Relaxed structures from a DFT study of these cases:
- bis(tert-butylimido)bis(dimethylamido)molybdenum adsorbed on a full inhibitor layer of acetylacetone (enol) (bound by Hacac → C5H7O2* + ½ H2; 3.4 per nm²) on bare TiN(100)
- the reaction Mo(NtBu)2(NMe2)2 → Mo(NtBu)2(NMe2)* + NMe2* (Mo(NtBu)2(NMe2)2 = bis(tert-butylimido)bis(dimethylamido)molybdenum) at a full inhibitor layer of acetylacetone (enol) (bound by Hacac → C5H7O2* + ½ H2; 3.4 per nm²) on bare TiN(100)
- the reaction [C5H7O2]* + Mo(NtBu)2(NMe2)2 → NMe2* + [C5H7O2]Mo(NtBu)2(NMe2)* (Mo(NtBu)2(NMe2)2 = bis(tert-butylimido)bis(dimethylamido)molybdenum) at a full inhibitor layer of acetylacetone (enol) (bound by Hacac → C5H7O2* + ½ H2; 3.4 per nm²) on bare TiN(100)
- bis(tert-butylimido)bis(dimethylamido)molybdenum adsorbed on a full inhibitor layer of acetylacetone (enol) (bound by Hacac → C5H7O2* + ½ H2; 3.4 per nm²), less one molecule per cell, on bare TiN(100)
- the reaction Mo(NtBu)2(NMe2)2 → Mo(NtBu)2(NMe2)* + NMe2* (Mo(NtBu)2(NMe2)2 = bis(tert-butylimido)bis(dimethylamido)molybdenum) at a full inhibitor layer of acetylacetone (enol) (bound by Hacac → C5H7O2* + ½ H2; 3.4 per nm²), less one molecule per cell, on bare TiN(100)
- the reaction [C5H7O2]* + Mo(NtBu)2(NMe2)2 → NMe2* + [C5H7O2]Mo(NtBu)2(NMe2)* (Mo(NtBu)2(NMe2)2 = bis(tert-butylimido)bis(dimethylamido)molybdenum) at a full inhibitor layer of acetylacetone (enol) (bound by Hacac → C5H7O2* + ½ H2; 3.4 per nm²), less one molecule per cell, on bare TiN(100)

They can include metastable forms and reference structures, such as a clean host or a free molecule. Learned potentials proposed many of the starting structures, and made any amorphous part.

A slab (C42H72MoN84O12Ti80), relaxed in r2SCAN+rVV10 with the first 80 atoms held:
291
Lattice="13.3585 0 0 0 13.3585 0 0 0 30" pbc="T T F"
N 0 0 6
N 6.679 0 6
Ti 4.676 0.668 6
Ti 11.355 0.668 6
N 2.672 1.336 6
N 9.351 1.336 6
Ti 0.668 2.004 6
Ti 7.347 2.004 6
N 5.343 2.672 6
N 12.023 2.672 6
Ti 3.34 3.34 6
Ti 10.019 3.34 6
N 1.336 4.008 6
N 8.015 4.008 6
Ti 6.011 4.676 6
Ti 12.691 4.676 6
N 4.008 5.343 6
N 10.687 5.343 6
Ti 2.004 6.011 6
Ti 8.683 6.011 6
N 0 6.679 6
N 6.679 6.679 6
Ti 4.676 7.347 6
Ti 11.355 7.347 6
N 2.672 8.015 6
N 9.351 8.015 6
Ti 0.668 8.683 6
Ti 7.347 8.683 6
N 5.343 9.351 6
N 12.023 9.351 6
Ti 3.34 10.019 6
Ti 10.019 10.019 6
N 1.336 10.687 6
N 8.015 10.687 6
Ti 6.011 11.355 6
Ti 12.691 11.355 6
N 4.008 12.023 6
N 10.687 12.023 6
Ti 2.004 12.691 6
Ti 8.683 12.691 6
Ti 0 0 8.112
Ti 6.679 0 8.112
N 4.676 0.668 8.112
N 11.355 0.668 8.112
Ti 2.672 1.336 8.112
Ti 9.351 1.336 8.112
N 0.668 2.004 8.112
N 7.347 2.004 8.112
Ti 5.343 2.672 8.112
Ti 12.023 2.672 8.112
N 3.34 3.34 8.112
N 10.019 3.34 8.112
Ti 1.336 4.008 8.112
Ti 8.015 4.008 8.112
N 6.011 4.676 8.112
N 12.691 4.676 8.112
Ti 4.008 5.343 8.112
Ti 10.687 5.343 8.112
N 2.004 6.011 8.112
N 8.683 6.011 8.112
Ti 0 6.679 8.112
Ti 6.679 6.679 8.112
N 4.676 7.347 8.112
N 11.355 7.347 8.112
Ti 2.672 8.015 8.112
Ti 9.351 8.015 8.112
N 0.668 8.683 8.112
N 7.347 8.683 8.112
Ti 5.343 9.351 8.112
Ti 12.023 9.351 8.112
N 3.34 10.019 8.112
N 10.019 10.019 8.112
Ti 1.336 10.687 8.112
Ti 8.015 10.687 8.112
N 6.011 11.355 8.112
N 12.691 11.355 8.112
Ti 4.008 12.023 8.112
Ti 10.687 12.023 8.112
N 2.004 12.691 8.112
N 8.683 12.691 8.112
N -0.001 0.002 10.241
N 6.678 0.003 10.241
Ti 4.64 0.658 10.221
Ti 11.32 0.659 10.221
Ti 0.7 2.005 10.229
Ti 7.38 2.005 10.23
N 5.343 2.672 10.237
N 12.022 2.672 10.235
Ti 3.309 3.335 10.231
Ti 9.988 3.335 10.233
Ti 6.046 4.686 10.217
Ti 12.724 4.685 10.216
N 4.009 5.34 10.241
N 10.688 5.341 10.242
Ti 1.982 6.021 10.225
Ti 8.661 6.021 10.226
Ti 4.672 7.351 10.231
Ti 11.351 7.351 10.233
Ti 0.696 8.668 10.223
Ti 7.375 8.666 10.222
N 5.344 9.351 10.241
N 12.024 9.35 10.241
Ti 3.313 10.036 10.224
Ti 9.994 10.036 10.222
Ti 6.015 11.35 10.23
Ti 12.697 11.349 10.232
Ti 2.027 12.682 10.229
Ti 8.706 12.685 10.226
N 2.672 1.333 10.269
N 9.352 1.334 10.27
N 1.335 4.011 10.26
N 8.015 4.011 10.261
N 6.672 6.685 10.259
N 13.351 6.685 10.258
N 2.679 8.015 10.261
N 9.358 8.015 10.261
N 1.331 10.687 10.263
N 8.01 10.687 10.259
N 4.014 12.017 10.26
N 10.695 12.018 10.259
Ti 5.338 2.673 12.207
Ti 12.018 2.673 12.208
Ti 4.005 5.351 12.22
Ti 10.686 5.353 12.222
Ti 5.345 9.349 12.22
Ti 12.024 9.349 12.22
Ti 0 13.349 12.216
Ti 6.68 13.351 12.216
N 4.7 0.674 12.325
N 11.381 0.673 12.324
N 0.654 1.997 12.339
N 7.333 1.997 12.344
N 5.985 4.671 12.309
N 12.664 4.672 12.305
N 2.019 6.007 12.305
N 8.698 6.009 12.306
N 4.673 7.345 12.327
N 11.35 7.346 12.328
N 0.657 8.686 12.293
N 7.334 8.687 12.29
N 3.354 10.01 12.299
N 10.033 10.011 12.292
N 6.014 11.354 12.321
N 12.695 11.353 12.325
N 1.99 12.694 12.307
N 8.67 12.695 12.302
Ti 2.673 1.331 12.428
Ti 9.356 1.328 12.431
N 3.356 3.352 12.364
N 10.036 3.351 12.363
Ti 1.342 4.002 12.391
Ti 8.023 4 12.393
Ti 0.009 6.673 12.396
Ti 6.687 6.672 12.4
Ti 2.68 8.018 12.423
Ti 9.357 8.022 12.425
Ti 1.337 10.679 12.43
Ti 8.015 10.684 12.415
Ti 4.005 12.025 12.408
Ti 10.684 12.023 12.407
O 2.804 1.239 14.415
O 9.497 1.228 14.419
O 1.053 4.18 14.373
O 7.762 4.173 14.379
O 6.589 6.763 14.397
O 13.263 6.786 14.392
O 2.62 8.033 14.372
O 9.29 8.072 14.374
O 1.346 10.639 14.381
O 8.015 10.658 14.353
O 4.053 11.995 14.374
O 10.726 11.988 14.366
H 12.272 2.201 14.737
H 5.639 2.188 14.919
H 0.566 1.86 15.227
H 7.338 1.859 15.24
C 6.831 3.943 15.212
C 0.079 3.95 15.159
C 13.077 2.516 15.42
C 6.507 2.506 15.514
C 6.115 6.317 15.486
C 12.761 6.329 15.464
C 10.048 1.249 15.567
C 3.361 1.269 15.559
C 2.288 8.08 15.596
C 8.961 8.137 15.598
C 1.436 10.45 15.633
C 8.093 10.497 15.608
C 4.263 12.284 15.588
C 10.958 12.269 15.579
H 3.493 3.395 15.681
H 10.08 3.376 15.715
C 6.1 4.959 15.847
C 12.7 4.963 15.789
H 4.861 7.989 15.924
H 11.541 8.017 15.933
H 12.165 10.536 15.902
H 3.253 6.206 15.961
H 9.888 6.243 15.959
H 5.459 10.55 15.962
H 0.396 12.276 16.047
H 7.019 12.312 15.975
C 4.043 0.196 16.148
C 10.738 0.175 16.15
C 1.799 9.233 16.231
C 8.465 9.293 16.224
C 3.218 2.556 16.326
H 1.546 6.215 16.34
H 12.672 2.368 16.42
C 9.886 2.515 16.36
H 8.207 6.318 16.435
C 2.459 6.814 16.392
C 9.138 6.889 16.414
C 5.59 7.354 16.433
C 12.257 7.358 16.43
C 11.418 11.127 16.436
C 7.791 11.703 16.449
C 4.698 11.147 16.468
C 1.154 11.641 16.507
H 8.686 12.327 16.517
H 6.218 2.358 16.556
H 2.171 2.711 16.595
H 12.077 4.677 16.629
H 3.841 10.487 16.627
H 10.565 10.466 16.616
H 2.059 12.247 16.6
H 8.851 2.61 16.695
H 5.504 4.68 16.708
H 6.423 8.006 16.71
H 13.103 7.987 16.721
H 4.367 0.335 17.173
H 11.063 0.316 17.175
H 10.529 2.54 17.241
H 3.82 2.569 17.235
H 5.149 6.924 17.33
H 11.807 6.918 17.318
H 1.711 9.186 17.31
H 8.378 9.257 17.304
H 2.669 7.019 17.443
H 9.41 7.115 17.445
H 5.069 11.484 17.435
H 11.817 11.455 17.394
H 0.839 11.349 17.509
H 7.488 11.435 17.459
H 0.475 0.967 17.79
H 0.619 3.409 18.018
H 9.258 4.646 18.09
H 8.47 0.678 18.303
H 9.865 11.935 18.669
C 0.146 0.907 18.837
H 12.834 0.053 18.937
H 8.145 3.555 18.922
H 7.827 5.3 18.899
C 8.61 4.54 18.96
C 0.305 3.302 19.064
N 12.832 2.126 19.241
C 8.077 0.546 19.312
H 13.116 4.203 19.343
H 7.184 13.276 19.259
H 1.042 0.716 19.447
H 10.748 6.205 19.439
H 7.793 1.523 19.708
H 1.217 3.247 19.677
H 8.639 11.209 19.719
C 9.507 11.872 19.697
N 10.323 0.72 20.239
H 9.31 6.875 20.235
C 9.134 13.264 20.218
N 10.46 3.713 20.303
C 9.415 4.702 20.252
C 10.069 6.09 20.286
H 10.294 11.436 20.315
Mo 11.29 2.172 20.471
H 10.642 6.22 21.205
H 8.029 3.539 21.44
C 8.498 4.524 21.468
H 7.715 5.285 21.473
H 7.695 12.542 21.676
C 8.597 13.158 21.651
H 8.357 0.791 22.037
N 11.893 2.113 22.342
H 9.345 12.707 22.304
H 11.971 0.018 22.409
H 9.072 4.605 22.392
H 11.887 4.187 22.64
C 12.132 0.876 23.059
C 12.087 3.27 23.191
H 13.162 0.834 23.437
H 13.117 3.312 23.571
H 11.46 0.789 23.925
H 11.418 3.232 24.064

A slab (C42H72MoN84O12Ti80), relaxed in r2SCAN+rVV10 with the first 80 atoms held:
291
Lattice="13.3585 0 0 0 13.3585 0 0 0 30" pbc="T T F"
N 0 0 6
N 6.679 0 6
Ti 4.676 0.668 6
Ti 11.355 0.668 6
N 2.672 1.336 6
N 9.351 1.336 6
Ti 0.668 2.004 6
Ti 7.347 2.004 6
N 5.343 2.672 6
N 12.023 2.672 6
Ti 3.34 3.34 6
Ti 10.019 3.34 6
N 1.336 4.008 6
N 8.015 4.008 6
Ti 6.011 4.676 6
Ti 12.691 4.676 6
N 4.008 5.343 6
N 10.687 5.343 6
Ti 2.004 6.011 6
Ti 8.683 6.011 6
N 0 6.679 6
N 6.679 6.679 6
Ti 4.676 7.347 6
Ti 11.355 7.347 6
N 2.672 8.015 6
N 9.351 8.015 6
Ti 0.668 8.683 6
Ti 7.347 8.683 6
N 5.343 9.351 6
N 12.023 9.351 6
Ti 3.34 10.019 6
Ti 10.019 10.019 6
N 1.336 10.687 6
N 8.015 10.687 6
Ti 6.011 11.355 6
Ti 12.691 11.355 6
N 4.008 12.023 6
N 10.687 12.023 6
Ti 2.004 12.691 6
Ti 8.683 12.691 6
Ti 0 0 8.112
Ti 6.679 0 8.112
N 4.676 0.668 8.112
N 11.355 0.668 8.112
Ti 2.672 1.336 8.112
Ti 9.351 1.336 8.112
N 0.668 2.004 8.112
N 7.347 2.004 8.112
Ti 5.343 2.672 8.112
Ti 12.023 2.672 8.112
N 3.34 3.34 8.112
N 10.019 3.34 8.112
Ti 1.336 4.008 8.112
Ti 8.015 4.008 8.112
N 6.011 4.676 8.112
N 12.691 4.676 8.112
Ti 4.008 5.343 8.112
Ti 10.687 5.343 8.112
N 2.004 6.011 8.112
N 8.683 6.011 8.112
Ti 0 6.679 8.112
Ti 6.679 6.679 8.112
N 4.676 7.347 8.112
N 11.355 7.347 8.112
Ti 2.672 8.015 8.112
Ti 9.351 8.015 8.112
N 0.668 8.683 8.112
N 7.347 8.683 8.112
Ti 5.343 9.351 8.112
Ti 12.023 9.351 8.112
N 3.34 10.019 8.112
N 10.019 10.019 8.112
Ti 1.336 10.687 8.112
Ti 8.015 10.687 8.112
N 6.011 11.355 8.112
N 12.691 11.355 8.112
Ti 4.008 12.023 8.112
Ti 10.687 12.023 8.112
N 2.004 12.691 8.112
N 8.683 12.691 8.112
N -0.001 0.002 10.241
N 6.678 0.003 10.241
Ti 4.64 0.658 10.221
Ti 11.32 0.659 10.221
Ti 0.7 2.004 10.229
Ti 7.38 2.005 10.23
N 5.343 2.672 10.238
N 12.022 2.672 10.236
Ti 3.309 3.336 10.232
Ti 9.988 3.336 10.233
Ti 6.046 4.686 10.217
Ti 12.724 4.686 10.216
N 4.009 5.341 10.24
N 10.688 5.341 10.242
Ti 1.982 6.022 10.225
Ti 8.661 6.021 10.226
Ti 4.672 7.352 10.231
Ti 11.351 7.352 10.232
Ti 0.696 8.668 10.223
Ti 7.374 8.666 10.222
N 5.344 9.351 10.24
N 12.024 9.351 10.241
Ti 3.313 10.036 10.224
Ti 9.994 10.036 10.222
Ti 6.015 11.35 10.23
Ti 12.697 11.349 10.232
Ti 2.026 12.683 10.229
Ti 8.706 12.685 10.226
N 2.672 1.333 10.268
N 9.352 1.334 10.27
N 1.336 4.011 10.26
N 8.015 4.011 10.261
N 6.672 6.685 10.259
N 13.351 6.685 10.257
N 2.679 8.015 10.261
N 9.358 8.015 10.261
N 1.331 10.687 10.262
N 8.01 10.687 10.258
N 4.015 12.018 10.26
N 10.695 12.018 10.259
Ti 5.338 2.674 12.207
Ti 12.018 2.674 12.207
Ti 4.005 5.352 12.219
Ti 10.686 5.352 12.223
Ti 5.345 9.349 12.219
Ti 12.025 9.35 12.22
Ti 0 13.349 12.217
Ti 6.68 13.352 12.216
N 4.7 0.675 12.326
N 11.38 0.673 12.325
N 0.654 1.998 12.34
N 7.332 1.997 12.346
N 5.985 4.671 12.31
N 12.665 4.673 12.305
N 2.019 6.007 12.304
N 8.699 6.009 12.306
N 4.673 7.345 12.326
N 11.351 7.346 12.327
N 0.657 8.687 12.291
N 7.334 8.686 12.289
N 3.354 10.011 12.298
N 10.033 10.012 12.292
N 6.014 11.355 12.321
N 12.695 11.354 12.325
N 1.99 12.694 12.307
N 8.67 12.696 12.304
Ti 2.673 1.331 12.427
Ti 9.356 1.329 12.432
N 3.356 3.352 12.364
N 10.037 3.351 12.364
Ti 1.342 4.003 12.392
Ti 8.023 4.001 12.395
Ti 0.009 6.673 12.396
Ti 6.687 6.672 12.4
Ti 2.679 8.019 12.423
Ti 9.357 8.022 12.424
Ti 1.337 10.681 12.428
Ti 8.014 10.684 12.414
Ti 4.005 12.025 12.408
Ti 10.683 12.023 12.406
O 2.803 1.239 14.416
O 9.501 1.227 14.422
O 1.055 4.18 14.375
O 7.764 4.172 14.38
O 6.59 6.761 14.394
O 13.265 6.788 14.391
O 2.62 8.035 14.371
O 9.293 8.071 14.37
O 1.345 10.641 14.379
O 8.015 10.654 14.352
O 4.052 11.994 14.375
O 10.727 11.984 14.368
H 12.294 2.188 14.757
H 5.648 2.186 14.951
C 6.838 3.944 15.22
C 0.084 3.952 15.166
H 0.587 1.867 15.26
H 7.351 1.862 15.251
C 13.091 2.518 15.44
C 6.522 2.508 15.533
C 6.119 6.318 15.486
C 12.765 6.333 15.465
C 10.055 1.248 15.568
C 3.37 1.274 15.555
C 2.292 8.086 15.596
C 8.971 8.137 15.597
C 1.442 10.456 15.631
C 8.102 10.495 15.607
C 4.272 12.288 15.586
C 10.964 12.268 15.579
H 3.453 3.404 15.664
H 10.126 3.374 15.72
C 12.702 4.967 15.79
C 6.107 4.961 15.852
H 4.869 7.994 15.918
H 11.548 8.023 15.941
H 12.171 10.535 15.902
H 3.248 6.206 15.957
H 9.911 6.25 15.964
H 5.473 10.558 15.959
H 0.404 12.284 16.044
H 7.036 12.316 15.973
C 4.057 0.203 16.142
C 10.746 0.175 16.149
C 1.808 9.241 16.231
C 8.477 9.292 16.223
C 3.23 2.561 16.323
H 12.683 2.38 16.442
C 9.9 2.516 16.36
H 1.545 6.228 16.354
H 8.222 6.309 16.415
C 2.462 6.821 16.394
C 9.149 6.889 16.411
C 5.595 7.359 16.431
C 12.267 7.363 16.433
C 11.428 11.128 16.438
C 7.804 11.702 16.447
C 4.713 11.155 16.467
C 1.164 11.65 16.504
H 8.702 12.32 16.519
H 6.249 2.364 16.58
H 2.192 2.689 16.641
H 12.081 4.682 16.633
H 3.857 10.494 16.631
H 10.575 10.468 16.625
H 2.068 12.257 16.592
H 8.86 2.633 16.67
H 5.514 4.686 16.716
H 6.43 8.009 16.708
H 13.116 7.99 16.717
H 4.39 0.346 17.163
H 11.074 0.316 17.173
H 3.87 2.592 17.204
H 10.525 2.528 17.253
H 5.152 6.931 17.328
H 11.822 6.924 17.324
H 1.725 9.196 17.311
H 8.395 9.258 17.304
H 2.685 7.028 17.442
H 9.404 7.114 17.447
H 5.088 11.495 17.431
H 11.832 11.46 17.393
H 0.852 11.361 17.508
H 7.497 11.433 17.456
H 0.437 0.95 17.836
H 0.612 3.378 18.051
H 9.278 4.67 18.072
H 8.457 0.676 18.252
H 9.878 11.957 18.687
H 7.824 5.321 18.842
C 0.089 0.896 18.877
H 8.152 3.576 18.882
C 8.61 4.566 18.926
H 12.765 0.05 18.968
C 0.272 3.291 19.091
C 8.035 0.546 19.25
H 7.154 13.261 19.173
N 12.784 2.125 19.267
H 13.083 4.2 19.342
H 0.972 0.695 19.503
H 10.735 6.241 19.458
H 7.721 1.521 19.627
H 1.168 3.24 19.727
H 8.625 11.22 19.699
C 9.483 11.897 19.701
N 10.248 0.761 20.243
C 9.383 4.735 20.235
H 9.269 6.907 20.205
C 9.072 13.289 20.195
N 10.432 3.75 20.31
C 10.03 6.125 20.283
H 10.254 11.48 20.352
Mo 11.236 2.196 20.487
H 10.574 6.262 21.22
H 7.981 3.561 21.393
C 8.44 4.551 21.43
H 7.649 5.305 21.415
H 7.596 12.562 21.612
C 8.49 13.189 21.611
H 8.224 0.823 21.98
H 9.222 12.754 22.293
H 11.866 0.034 22.432
N 11.819 2.131 22.364
H 8.991 4.64 22.368
H 11.798 4.203 22.68
C 12.043 0.891 23.08
C 12.009 3.284 23.221
H 13.074 0.833 23.454
H 13.041 3.332 23.596
H 11.373 0.816 23.949
H 11.346 3.23 24.098

A slab (C37H65MoN84O10Ti80), relaxed in r2SCAN+rVV10 with the first 80 atoms held:
277
Lattice="13.3585 0 0 0 13.3585 0 0 0 30" pbc="T T F"
N 0 0 6
N 6.679 0 6
Ti 4.676 0.668 6
Ti 11.355 0.668 6
N 2.672 1.336 6
N 9.351 1.336 6
Ti 0.668 2.004 6
Ti 7.347 2.004 6
N 5.343 2.672 6
N 12.023 2.672 6
Ti 3.34 3.34 6
Ti 10.019 3.34 6
N 1.336 4.008 6
N 8.015 4.008 6
Ti 6.011 4.676 6
Ti 12.691 4.676 6
N 4.008 5.343 6
N 10.687 5.343 6
Ti 2.004 6.011 6
Ti 8.683 6.011 6
N 0 6.679 6
N 6.679 6.679 6
Ti 4.676 7.347 6
Ti 11.355 7.347 6
N 2.672 8.015 6
N 9.351 8.015 6
Ti 0.668 8.683 6
Ti 7.347 8.683 6
N 5.343 9.351 6
N 12.023 9.351 6
Ti 3.34 10.019 6
Ti 10.019 10.019 6
N 1.336 10.687 6
N 8.015 10.687 6
Ti 6.011 11.355 6
Ti 12.691 11.355 6
N 4.008 12.023 6
N 10.687 12.023 6
Ti 2.004 12.691 6
Ti 8.683 12.691 6
Ti 0 0 8.112
Ti 6.679 0 8.112
N 4.676 0.668 8.112
N 11.355 0.668 8.112
Ti 2.672 1.336 8.112
Ti 9.351 1.336 8.112
N 0.668 2.004 8.112
N 7.347 2.004 8.112
Ti 5.343 2.672 8.112
Ti 12.023 2.672 8.112
N 3.34 3.34 8.112
N 10.019 3.34 8.112
Ti 1.336 4.008 8.112
Ti 8.015 4.008 8.112
N 6.011 4.676 8.112
N 12.691 4.676 8.112
Ti 4.008 5.343 8.112
Ti 10.687 5.343 8.112
N 2.004 6.011 8.112
N 8.683 6.011 8.112
Ti 0 6.679 8.112
Ti 6.679 6.679 8.112
N 4.676 7.347 8.112
N 11.355 7.347 8.112
Ti 2.672 8.015 8.112
Ti 9.351 8.015 8.112
N 0.668 8.683 8.112
N 7.347 8.683 8.112
Ti 5.343 9.351 8.112
Ti 12.023 9.351 8.112
N 3.34 10.019 8.112
N 10.019 10.019 8.112
Ti 1.336 10.687 8.112
Ti 8.015 10.687 8.112
N 6.011 11.355 8.112
N 12.691 11.355 8.112
Ti 4.008 12.023 8.112
Ti 10.687 12.023 8.112
N 2.004 12.691 8.112
N 8.683 12.691 8.112
N 0 0 10.246
N 6.677 0.006 10.241
Ti 4.642 0.66 10.221
Ti 11.321 0.65 10.229
Ti 0.697 2.003 10.228
Ti 7.375 2.011 10.229
N 5.342 2.675 10.24
N 12.021 2.669 10.241
Ti 3.309 3.334 10.233
Ti 9.99 3.333 10.234
Ti 6.045 4.693 10.22
Ti 12.723 4.682 10.22
N 4.006 5.341 10.242
N 10.689 5.339 10.244
Ti 1.975 6.022 10.227
Ti 8.659 6.003 10.216
Ti 11.379 7.341 10.23
Ti 4.668 7.351 10.228
N 9.361 8.015 10.235
Ti 0.69 8.673 10.231
Ti 7.346 8.656 10.206
N 12.03 9.35 10.241
N 5.338 9.352 10.236
Ti 3.315 10.031 10.227
Ti 10.026 10.047 10.211
N 8.009 10.689 10.234
Ti 12.699 11.349 10.235
Ti 5.991 11.361 10.22
Ti 2.026 12.681 10.232
Ti 8.708 12.706 10.217
N 2.672 1.332 10.27
N 9.352 1.339 10.267
N 1.335 4.008 10.26
N 8.014 4.008 10.261
N 6.671 6.682 10.253
N 13.356 6.683 10.266
N 2.675 8.015 10.262
N 1.332 10.685 10.27
N 4.009 12.018 10.26
N 10.696 12.022 10.26
Ti 5.341 2.674 12.21
Ti 12.015 2.67 12.211
Ti 4.008 5.352 12.219
Ti 10.685 5.352 12.224
Ti 9.353 8.023 12.216
Ti 5.35 9.348 12.219
Ti 12.021 9.353 12.226
Ti 8.018 10.685 12.208
Ti 13.354 13.345 12.223
Ti 6.678 13.354 12.216
N 4.7 0.674 12.327
N 11.376 0.672 12.342
N 0.654 1.991 12.339
N 7.327 1.998 12.347
N 5.983 4.675 12.319
N 12.665 4.669 12.318
N 2.02 6.003 12.304
N 8.705 6.028 12.317
N 4.678 7.346 12.323
N 0.656 8.683 12.304
N 7.357 8.705 12.33
N 3.357 10.01 12.303
N 10.011 10.002 12.337
N 6.038 11.346 12.348
N 12.691 11.353 12.342
N 1.99 12.691 12.317
N 8.66 12.681 12.321
Ti 2.675 1.322 12.422
Ti 9.345 1.33 12.42
N 3.359 3.349 12.362
N 10.037 3.355 12.361
Ti 1.346 4 12.392
Ti 8.019 4.015 12.396
Ti 0.003 6.673 12.418
Ti 6.689 6.687 12.393
N 11.335 7.355 12.362
Ti 2.679 8.018 12.419
Ti 1.339 10.678 12.44
Ti 4.003 12.015 12.394
Ti 10.669 12.018 12.409
O 2.811 1.247 14.435
O 9.447 1.267 14.411
O 1.126 4.118 14.363
O 7.781 4.206 14.368
O 13.317 6.729 14.428
O 6.664 6.832 14.383
O 2.667 8.021 14.359
O 1.401 10.618 14.398
O 4.08 12.019 14.37
O 10.626 11.969 14.395
H 12.38 2.159 14.936
H 8.405 8.629 14.879
H 5.686 2.35 15.103
H 8.774 6.282 15.112
H 10.139 8.993 15.101
C 0.23 3.898 15.24
H 0.713 1.809 15.268
C 6.932 4.055 15.301
H 7.37 1.957 15.383
H 10.498 6.485 15.401
H 6.218 11.057 15.447
C 3.45 1.314 15.53
C 13.246 2.465 15.539
C 6.293 6.455 15.539
C 4.591 12.434 15.453
C 10.001 1.287 15.553
H 10.165 3.414 15.618
C 12.953 6.287 15.559
C 2.492 8.126 15.61
C 9.187 8.829 15.633
C 1.661 10.498 15.635
C 10.9 12.298 15.587
C 6.578 2.647 15.668
H 3.311 3.439 15.703
H 12.222 10.638 15.83
C 12.932 4.925 15.92
C 9.513 6.474 15.893
H 5.12 8.194 15.935
C 4.313 0.321 16.027
C 6.307 5.119 15.968
H 3.59 6.343 16.041
H 0.736 12.391 16.009
H 12.003 8.129 16.129
H 8.921 9.77 16.125
C 10.64 0.196 16.154
H 1.865 6.192 16.242
C 2.113 9.317 16.247
C 5.502 11.471 16.164
C 9.951 2.591 16.304
C 3.249 2.562 16.351
C 2.707 6.87 16.406
C 11.56 11.255 16.441
C 5.836 7.55 16.453
H 4.907 10.63 16.54
C 1.444 11.716 16.491
H 12.951 2.321 16.579
H 9.493 5.645 16.6
C 12.553 7.305 16.584
N 9.247 7.73 16.571
H 2.387 12.256 16.601
H 6.319 2.541 16.723
H 8.947 2.763 16.698
H 6.705 8.16 16.715
H 2.243 2.562 16.778
H 12.375 4.663 16.813
H 5.788 4.89 16.892
H 10.82 10.593 16.899
H 4.797 0.535 16.971
H 0.104 7.732 17.017
H 6.035 11.934 16.992
H 10.652 2.603 17.136
H 11.005 0.349 17.162
H 3.967 2.641 17.165
H 12.126 11.71 17.248
H 2.142 9.319 17.331
H 11.958 6.871 17.386
H 5.394 7.169 17.371
H 2.801 7.061 17.476
H 1.093 11.452 17.49
H 7.953 4.18 18.36
Mo 9.226 8.021 18.532
H 13.142 9.544 18.474
H 10.489 4.356 18.564
H 8.799 10.965 18.86
H 7.037 11.153 18.902
H 5.61 9.168 19.124
N 7.717 9.173 19.071
N 8.99 6.434 19.214
N 10.661 8.85 19.157
H 12.405 10.957 19.241
C 7.884 10.592 19.319
C 7.885 4.316 19.441
C 12.814 9.964 19.426
H 6.381 7.611 19.48
C 10.379 4.499 19.64
H 12.781 7.216 19.598
C 6.466 8.686 19.618
H 6.928 4.792 19.661
H 7.911 3.337 19.926
C 9.044 5.191 19.936
H 11.213 5.106 19.993
H 10.422 3.522 20.127
C 11.752 9.068 20.073
H 0.322 10.066 20.084
H 7.924 10.807 20.398
C 12.384 7.732 20.474
H 6.395 8.908 20.693
H 11.636 7.093 20.943
H 10.717 10.706 21.045
H 13.201 7.893 21.183
C 11.191 9.763 21.321
C 8.897 5.462 21.435
H 7.951 5.968 21.636
H 9.71 6.098 21.79
H 10.442 9.128 21.799
H 8.917 4.524 21.995
H 11.989 9.97 22.039
